Relaxed structures: Pnma CaSc2O4(100) on F-43m BP(111)B

2 cells of CaSc2O4(100) on 8 of BP(111)B, with [010] along [10-1]; the film is strained by +2.0% and −0.1% in the plane and −0.4% along its normal. The learned potential PET-MAD placed the film on the substrate, for up to three pairs of terminations. DFT then relaxed up to 6 Å on each side of the interface, with the rest of the substrate held and the rest of the film rigid, and the same atoms of each slab alone.

The interface (72 B, 16 Ca, 64 O, 72 P and 32 Sc atoms), relaxed in r2SCAN+rVV10:
256
Lattice="6.4021 0 0 0 11.0887 0 0 0 56" pbc="T T F"
B 0.001 0.061 7.133
B 1.553 2.755 7.132
B 4.847 2.751 7.132
B 3.202 5.605 7.133
B 1.646 8.295 7.132
B 4.754 8.299 7.132
P 1.666 0.895 7.311
P 4.736 0.891 7.312
P 6.401 3.779 7.308
P 1.534 6.435 7.312
P 4.867 6.44 7.311
P 3.2 9.323 7.308
P 3.201 3.703 7.363
P 0 9.247 7.363
B 0.004 3.706 9.35
B 3.205 9.25 9.35
B 1.612 0.921 9.351
B 4.798 0.921 9.352
B 3.204 3.699 9.404
B 1.597 6.466 9.352
B 4.813 6.466 9.351
B 0.003 9.243 9.404
P 0.004 1.849 9.996
P 3.204 1.844 10.012
P 1.598 4.625 10.012
P 4.81 4.624 10.01
P 0.003 7.388 10.012
P 3.205 7.394 9.996
P 1.609 10.169 10.01
P 4.799 10.17 10.012
B 0 1.848 11.969
B 3.201 1.848 11.969
B 1.601 4.62 11.969
B 4.802 4.62 11.969
B 0 7.393 11.969
B 3.201 7.393 11.969
B 1.601 10.165 11.969
B 4.802 10.165 11.969
P 0 0 12.622
P 3.201 0 12.622
P 1.601 2.772 12.622
P 4.802 2.772 12.622
P 0 5.544 12.622
P 3.201 5.544 12.622
P 1.601 8.316 12.622
P 4.802 8.316 12.622
B 0 0 14.582
B 3.201 0 14.582
B 1.601 2.772 14.582
B 4.802 2.772 14.582
B 0 5.544 14.582
B 3.201 5.544 14.582
B 1.601 8.316 14.582
B 4.802 8.316 14.582
P 1.601 0.924 15.236
P 4.802 0.924 15.236
P 0 3.696 15.236
P 3.201 3.696 15.236
P 1.601 6.468 15.236
P 4.802 6.468 15.236
P 0 9.241 15.236
P 3.201 9.241 15.236
B 1.601 0.924 17.196
B 4.802 0.924 17.196
B 0 3.696 17.196
B 3.201 3.696 17.196
B 1.601 6.468 17.196
B 4.802 6.468 17.196
B 0 9.241 17.196
B 3.201 9.241 17.196
P 0 1.848 17.849
P 3.201 1.848 17.849
P 1.601 4.62 17.849
P 4.802 4.62 17.849
P 0 7.393 17.849
P 3.201 7.393 17.849
P 1.601 10.165 17.849
P 4.802 10.165 17.849
B 0 1.848 19.81
B 3.201 1.848 19.81
B 1.601 4.62 19.81
B 4.802 4.62 19.81
B 0 7.393 19.81
B 3.201 7.393 19.81
B 1.601 10.165 19.81
B 4.802 10.165 19.81
P 0 0 20.463
P 3.201 0 20.463
P 1.601 2.772 20.463
P 4.802 2.772 20.463
P 0 5.544 20.463
P 3.201 5.544 20.463
P 1.601 8.316 20.463
P 4.802 8.316 20.463
B 0 0 22.423
B 3.201 0 22.423
B 1.601 2.772 22.423
B 4.802 2.772 22.423
B 0 5.544 22.423
B 3.201 5.544 22.423
B 1.601 8.316 22.423
B 4.802 8.316 22.423
P 1.601 0.924 23.077
P 4.802 0.924 23.077
P 0 3.696 23.077
P 3.201 3.696 23.077
P 1.601 6.468 23.077
P 4.802 6.468 23.077
P 0 9.241 23.077
P 3.201 9.241 23.077
B 3.221 3.693 25.023
B 6.38 3.693 25.023
B 1.6 6.489 25.021
B 0.003 9.242 25.04
B 3.197 9.242 25.04
B 1.599 0.935 25.05
B 4.801 0.935 25.054
B 4.801 6.468 25.066
P 1.599 4.622 25.543
P 3.199 1.869 25.713
P 6.401 1.869 25.714
P 4.801 4.621 25.739
P 0.009 7.391 25.716
P 3.191 7.391 25.717
P 1.6 10.167 25.696
P 4.801 10.165 25.683
B 1.599 4.622 27.394
B 1.599 10.16 27.637
B 4.8 10.187 27.627
B 3.239 1.893 27.694
B 6.36 1.893 27.695
B 0.069 7.408 27.708
B 3.131 7.409 27.709
B 4.799 4.547 27.773
P 0.009 0.021 28.298
P 3.188 0.022 28.298
P 1.599 2.83 28.278
P 0.053 5.522 28.311
P 3.144 5.522 28.311
P 4.802 8.284 28.256
P 4.799 2.746 28.526
P 1.599 8.366 28.476
B 1.599 4.632 29.113
B 4.804 8.599 30.14
Ca 1.596 10.992 30.621
Ca 4.795 0.08 30.684
O 3.634 8.877 30.828
O 5.971 8.863 30.84
O 0.02 1.367 31.66
O 3.162 1.367 31.659
Sc 1.575 8.219 32.094
Sc 1.588 2.778 32.199
Sc 4.789 2.822 32.163
O 1.584 6.303 32.177
O 4.786 6.344 32.288
Sc 4.783 8.331 32.518
O 3.187 3.877 32.74
O 6.392 3.877 32.741
O 1.589 10.29 32.841
O 4.79 10.349 33.062
Sc 3.179 5.839 33.393
Sc 6.391 5.837 33.395
Sc 0 0.388 33.587
Sc 3.179 0.388 33.587
O 0.078 8.018 33.609
O 3.09 8.018 33.607
O 1.589 1.819 33.997
O 4.79 1.841 33.964
O 1.587 5.184 34.821
O 4.788 5.178 34.83
Ca 3.194 3.337 35.169
Ca 6.385 3.336 35.17
Ca 1.587 8.764 35.23
Ca 4.788 8.807 35.381
O 3.185 10.768 35.561
O 6.395 10.768 35.561
O 3.187 7.375 36.36
O 6.388 7.375 36.36
Sc 1.589 0.343 36.845
Sc 4.79 0.343 36.845
O 1.588 2.427 36.791
O 4.789 2.427 36.791
Sc 1.588 5.92 36.796
Sc 4.789 5.92 36.796
O 3.188 4.733 37.351
O 6.389 4.733 37.351
O 1.588 9.515 37.71
O 4.789 9.515 37.71
Sc 3.188 2.814 38.215
Sc 6.389 2.814 38.215
O 3.19 0.731 38.269
O 6.391 0.731 38.269
Sc 3.189 8.328 38.265
Sc 6.39 8.328 38.265
O 1.587 6.872 38.698
O 4.788 6.872 38.698
O 1.587 3.484 39.489
O 4.788 3.484 39.489
Ca 3.188 5.453 39.824
Ca 6.389 5.453 39.824
Ca 1.589 10.994 39.924
Ca 4.79 10.994 39.924
O 3.186 9.028 40.258
O 6.387 9.028 40.258
O 3.188 1.329 41.05
O 6.389 1.329 41.05
Sc 1.587 2.783 41.483
Sc 4.788 2.783 41.483
O 1.587 6.276 41.48
O 4.788 6.276 41.48
Sc 1.586 8.359 41.535
Sc 4.787 8.359 41.535
O 3.188 3.97 42.039
O 6.389 3.97 42.039
O 1.587 10.277 42.397
O 4.788 10.277 42.397
Sc 3.188 5.888 42.904
Sc 6.389 5.888 42.904
Sc 3.187 0.376 42.952
Sc 6.388 0.376 42.952
O 3.187 7.972 42.958
O 6.388 7.972 42.958
O 1.587 1.831 43.388
O 4.788 1.831 43.388
O 1.588 5.23 44.159
O 4.789 5.23 44.159
Ca 3.189 3.187 44.539
Ca 6.39 3.187 44.539
Ca 1.586 8.936 44.566
Ca 4.787 8.936 44.566
O 3.189 10.729 44.935
O 6.39 10.729 44.935
O 3.188 7.368 45.732
O 6.388 7.368 45.732
Sc 1.589 5.885 46.081
Sc 4.79 5.885 46.081
O 1.59 2.447 46.168
O 4.791 2.447 46.168
Sc 1.591 0.339 46.405
Sc 4.792 0.339 46.405
O 3.19 4.777 46.641
O 6.391 4.777 46.641
O 1.588 9.394 47.026
O 4.789 9.394 47.026
Sc 3.189 8.288 47.482
Sc 6.39 8.288 47.482
O 3.19 0.773 47.581
O 6.391 0.773 47.581
Sc 3.189 2.752 47.612
Sc 6.39 2.752 47.612
O 1.589 6.883 48.189
O 4.79 6.883 48.189
O 1.59 3.671 48.76
O 4.791 3.671 48.76
Ca 3.193 5.294 48.903
Ca 6.394 5.294 48.903

The strained slab of Pnma CaSc2O4(100) alone (16 Ca, 64 O and 32 Sc atoms), relaxed in r2SCAN+rVV10:
112
Lattice="6.4021 0 0 0 11.0887 0 0 0 32" pbc="T T F"
Ca 1.587 10.875 6.978
Ca 4.789 10.874 6.978
O 3.187 9.249 7.115
O 6.389 9.249 7.115
O 3.187 1.37 7.687
O 6.388 1.37 7.687
O 1.586 6.353 8.283
O 4.787 6.353 8.283
Sc 1.585 8.337 8.268
Sc 4.786 8.336 8.269
Sc 1.586 2.775 8.39
Sc 4.787 2.775 8.39
O 3.187 3.883 8.839
O 6.388 3.883 8.839
O 1.587 10.352 9.223
O 4.788 10.352 9.223
Sc 3.186 5.913 9.471
Sc 6.387 5.913 9.471
O 3.187 8.023 9.708
O 6.387 8.023 9.708
Sc 3.187 0.374 9.796
Sc 6.388 0.374 9.796
O 1.586 1.854 10.139
O 4.787 1.854 10.139
O 1.586 5.216 10.93
O 4.787 5.216 10.931
Ca 3.186 3.413 11.314
Ca 6.387 3.413 11.314
Ca 1.586 8.767 11.344
Ca 4.787 8.767 11.345
O 3.187 10.8 11.71
O 6.388 10.8 11.71
O 3.186 7.403 12.486
O 6.386 7.403 12.486
O 1.586 2.456 12.916
O 4.787 2.456 12.916
Sc 1.586 5.949 12.921
Sc 4.787 5.949 12.921
Sc 1.587 0.372 12.97
Sc 4.788 0.372 12.97
O 3.186 4.762 13.476
O 6.387 4.762 13.476
O 1.586 9.544 13.835
O 4.787 9.544 13.835
Sc 3.186 2.843 14.34
Sc 6.387 2.843 14.34
O 3.188 0.76 14.394
O 6.389 0.76 14.394
Sc 3.187 8.357 14.39
Sc 6.388 8.357 14.39
O 1.585 6.901 14.824
O 4.787 6.901 14.824
O 1.585 3.513 15.614
O 4.787 3.513 15.614
Ca 3.186 5.482 15.949
Ca 6.387 5.482 15.949
Ca 1.587 11.023 16.049
Ca 4.788 11.023 16.049
O 3.184 9.057 16.384
O 6.385 9.057 16.384
O 3.187 1.357 17.175
O 6.388 1.357 17.175
Sc 1.585 2.812 17.608
Sc 4.787 2.812 17.608
O 1.585 6.304 17.605
O 4.787 6.304 17.605
Sc 1.584 8.388 17.66
Sc 4.785 8.388 17.66
O 3.186 3.999 18.165
O 6.387 3.999 18.165
O 1.585 10.306 18.522
O 4.787 10.306 18.522
Sc 3.187 5.917 19.029
Sc 6.388 5.917 19.029
Sc 3.185 0.404 19.077
Sc 6.386 0.404 19.077
O 3.185 8.001 19.083
O 6.386 8.001 19.083
O 1.585 1.86 19.513
O 4.787 1.86 19.513
O 1.586 5.259 20.284
O 4.787 5.259 20.284
Ca 3.188 3.216 20.664
Ca 6.388 3.216 20.664
Ca 1.584 8.965 20.691
Ca 4.785 8.965 20.691
O 3.187 10.758 21.06
O 6.388 10.758 21.06
O 3.186 7.397 21.858
O 6.387 7.397 21.858
Sc 1.587 5.914 22.207
Sc 4.788 5.914 22.207
O 1.588 2.476 22.293
O 4.789 2.476 22.293
Sc 1.589 0.368 22.53
Sc 4.79 0.368 22.53
O 3.188 4.805 22.767
O 6.389 4.805 22.767
O 1.586 9.423 23.151
O 4.787 9.423 23.151
Sc 3.187 8.317 23.608
Sc 6.388 8.317 23.608
O 3.188 0.802 23.706
O 6.389 0.802 23.706
Sc 3.187 2.781 23.737
Sc 6.388 2.781 23.737
O 1.587 6.911 24.314
O 4.788 6.911 24.314
O 1.588 3.699 24.885
O 4.789 3.699 24.885
Ca 3.191 5.322 25.028
Ca 6.392 5.322 25.028

The interface (72 B, 16 Ca, 64 O, 72 P and 32 Sc atoms), relaxed in r2SCAN+rVV10:
256
Lattice="6.4021 0 0 0 11.0887 0 0 0 57.6" pbc="T T F"
P 1.602 4.63 7.123
P 4.803 10.175 7.123
B 4.812 0.741 8.495
B 0.168 3.811 8.496
B 3.041 3.795 8.496
B 1.611 6.285 8.495
B 6.242 9.34 8.496
B 3.369 9.355 8.496
B 1.608 0.942 8.774
B 4.809 6.486 8.774
P 3.224 1.863 8.978
P 6.396 1.873 8.981
P 4.806 4.618 8.973
P 0.023 7.407 8.978
P 3.195 7.417 8.981
P 1.604 10.162 8.973
P 1.609 4.624 9.493
P 4.81 10.168 9.493
B 6.396 1.842 11.084
B 3.206 1.867 11.081
B 4.808 4.613 11.068
B 0.005 7.411 11.081
B 3.195 7.386 11.084
B 1.607 10.157 11.068
B 1.591 4.623 11.351
B 4.792 10.168 11.351
P 4.804 2.775 11.743
P 1.603 8.319 11.743
P 3.176 0.03 11.785
P 1.596 2.757 11.792
P 3.227 5.539 11.786
P 6.377 5.574 11.785
P 4.797 8.302 11.792
P 0.026 11.084 11.786
B 0 0 13.743
B 3.201 0 13.743
B 1.601 2.772 13.743
B 4.802 2.772 13.743
B 0 5.544 13.743
B 3.201 5.544 13.743
B 1.601 8.316 13.743
B 4.802 8.316 13.743
P 1.601 0.924 14.396
P 4.802 0.924 14.396
P 0 3.696 14.396
P 3.201 3.696 14.396
P 1.601 6.468 14.396
P 4.802 6.468 14.396
P 0 9.241 14.396
P 3.201 9.241 14.396
B 1.601 0.924 16.356
B 4.802 0.924 16.356
B 0 3.696 16.356
B 3.201 3.696 16.356
B 1.601 6.468 16.356
B 4.802 6.468 16.356
B 0 9.241 16.356
B 3.201 9.241 16.356
P 0 1.848 17.01
P 3.201 1.848 17.01
P 1.601 4.62 17.01
P 4.802 4.62 17.01
P 0 7.393 17.01
P 3.201 7.393 17.01
P 1.601 10.165 17.01
P 4.802 10.165 17.01
B 0 1.848 18.97
B 3.201 1.848 18.97
B 1.601 4.62 18.97
B 4.802 4.62 18.97
B 0 7.393 18.97
B 3.201 7.393 18.97
B 1.601 10.165 18.97
B 4.802 10.165 18.97
P 0 0 19.623
P 3.201 0 19.623
P 1.601 2.772 19.623
P 4.802 2.772 19.623
P 0 5.544 19.623
P 3.201 5.544 19.623
P 1.601 8.316 19.623
P 4.802 8.316 19.623
B 0 0 21.584
B 3.201 0 21.584
B 1.601 2.772 21.584
B 4.802 2.772 21.584
B 0 5.544 21.584
B 3.201 5.544 21.584
B 1.601 8.316 21.584
B 4.802 8.316 21.584
P 1.601 0.924 22.237
P 4.802 0.924 22.237
P 0 3.696 22.237
P 3.201 3.696 22.237
P 1.601 6.468 22.237
P 4.802 6.468 22.237
P 0 9.241 22.237
P 3.201 9.241 22.237
B 1.601 0.924 24.197
B 4.802 0.924 24.197
B 0 3.696 24.197
B 3.201 3.696 24.197
B 1.601 6.468 24.197
B 4.802 6.468 24.197
B 0 9.241 24.197
B 3.201 9.241 24.197
P 0 1.848 24.851
P 3.201 1.848 24.851
P 1.601 4.62 24.851
P 4.802 4.62 24.851
P 0 7.393 24.851
P 3.201 7.393 24.851
P 1.601 10.165 24.851
P 4.802 10.165 24.851
B 0.001 1.843 26.816
B 3.201 1.845 26.76
B 1.604 4.623 26.819
B 4.798 4.622 26.819
B 0 7.397 26.827
B 3.2 7.4 26.816
B 1.598 10.172 26.835
B 4.804 10.17 26.835
P 1.609 2.763 27.449
P 4.794 2.761 27.449
P 3.201 5.561 27.439
P 0 0.007 27.48
P 3.202 0.017 27.471
P 0 5.531 27.485
P 1.612 8.325 27.495
P 4.79 8.323 27.495
B 3.201 0.597 29.337
B 2.073 2.477 29.308
B 4.329 2.476 29.308
B 3.201 5.589 29.339
B 0.001 0.008 29.408
B 0 5.988 29.376
B 1.192 8.071 29.395
B 5.21 8.071 29.395
P 3.201 3.803 30.085
P 1.548 0.897 30.216
P 4.854 0.897 30.216
P 1.651 6.415 30.235
P 4.75 6.415 30.235
P 0 9.296 30.182
Ca 1.604 3.232 32.373
Ca 4.797 3.232 32.373
O 0 1.497 32.481
O 3.201 1.541 32.557
O 0 4.739 33.145
O 3.201 4.754 33.206
Sc 1.605 0.644 33.708
Sc 4.796 0.644 33.708
Sc 1.603 6.189 33.739
Sc 4.798 6.189 33.739
O 1.601 9.757 33.658
O 4.8 9.757 33.658
O 0 7.294 34.206
O 3.201 7.297 34.218
O 1.593 2.652 34.629
O 4.808 2.652 34.629
Sc -0.001 9.298 34.854
Sc 3.2 9.297 34.858
O -0.001 0.33 35.1
O 3.201 0.327 35.109
Sc 0 3.809 35.186
Sc 3.201 3.804 35.182
O 1.594 5.278 35.53
O 4.807 5.278 35.53
O 1.599 8.634 36.31
O 4.802 8.634 36.31
Ca -0.001 6.813 36.694
Ca 3.201 6.813 36.694
Ca 1.599 1.112 36.753
Ca 4.801 1.112 36.753
O 0 3.127 37.11
O 3.201 3.128 37.111
O 3.2 10.826 37.876
O 6.401 10.826 37.876
O 1.6 5.878 38.307
O 4.801 5.878 38.307
Sc 1.6 9.372 38.312
Sc 4.801 9.372 38.312
Sc 1.601 3.794 38.361
Sc 4.802 3.794 38.361
O 3.2 8.184 38.867
O 6.401 8.184 38.867
O 1.6 1.878 39.226
O 4.801 1.878 39.226
Sc 3.2 6.265 39.731
Sc 6.401 6.265 39.731
Sc 0 0.69 39.781
Sc 3.201 0.69 39.781
O 0.001 4.182 39.785
O 3.202 4.182 39.785
O 1.599 10.323 40.215
O 4.801 10.323 40.215
O 1.599 6.936 41.005
O 4.801 6.936 41.005
Ca 3.2 8.904 41.34
Ca 6.401 8.904 41.34
Ca 1.601 3.357 41.44
Ca 4.802 3.357 41.44
O 3.198 1.391 41.775
O 6.399 1.391 41.775
O 0 4.78 42.566
O 3.201 4.78 42.566
Sc 1.599 6.234 42.999
Sc 4.801 6.234 42.999
O 1.599 9.727 42.996
O 4.801 9.727 42.996
Sc 1.598 0.722 43.051
Sc 4.799 0.722 43.051
O 3.2 7.421 43.555
O 6.401 7.421 43.555
O 1.599 2.639 43.913
O 4.801 2.639 43.913
Sc 0 9.339 44.42
Sc 3.201 9.339 44.42
O 3.199 0.334 44.474
O 6.4 0.334 44.474
Sc 3.199 3.827 44.468
Sc 6.4 3.827 44.468
O 1.599 5.282 44.904
O 4.801 5.282 44.904
O 1.6 8.681 45.675
O 4.801 8.681 45.675
Ca 1.598 1.299 46.082
Ca 4.799 1.299 46.082
Ca 0 6.638 46.055
Ca 3.201 6.638 46.055
O 0 3.092 46.451
O 3.201 3.092 46.451
O 3.2 10.82 47.248
O 6.401 10.82 47.248
Sc 1.601 9.336 47.598
Sc 4.802 9.336 47.598
O 1.602 5.899 47.684
O 4.803 5.899 47.684
Sc 1.603 3.79 47.921
Sc 4.804 3.79 47.921
O 0.001 8.228 48.157
O 3.202 8.228 48.157
O 1.6 1.757 48.542
O 4.801 1.757 48.542
Sc 0 0.651 48.998
Sc 3.201 0.651 48.998
O 0.001 4.224 49.097
O 3.202 4.224 49.097
Sc 0 6.204 49.128
Sc 3.201 6.204 49.128
O 1.601 10.334 49.705
O 4.803 10.334 49.705
O 1.602 7.122 50.276
O 4.803 7.122 50.276
Ca 0.004 8.745 50.419
Ca 3.205 8.745 50.419
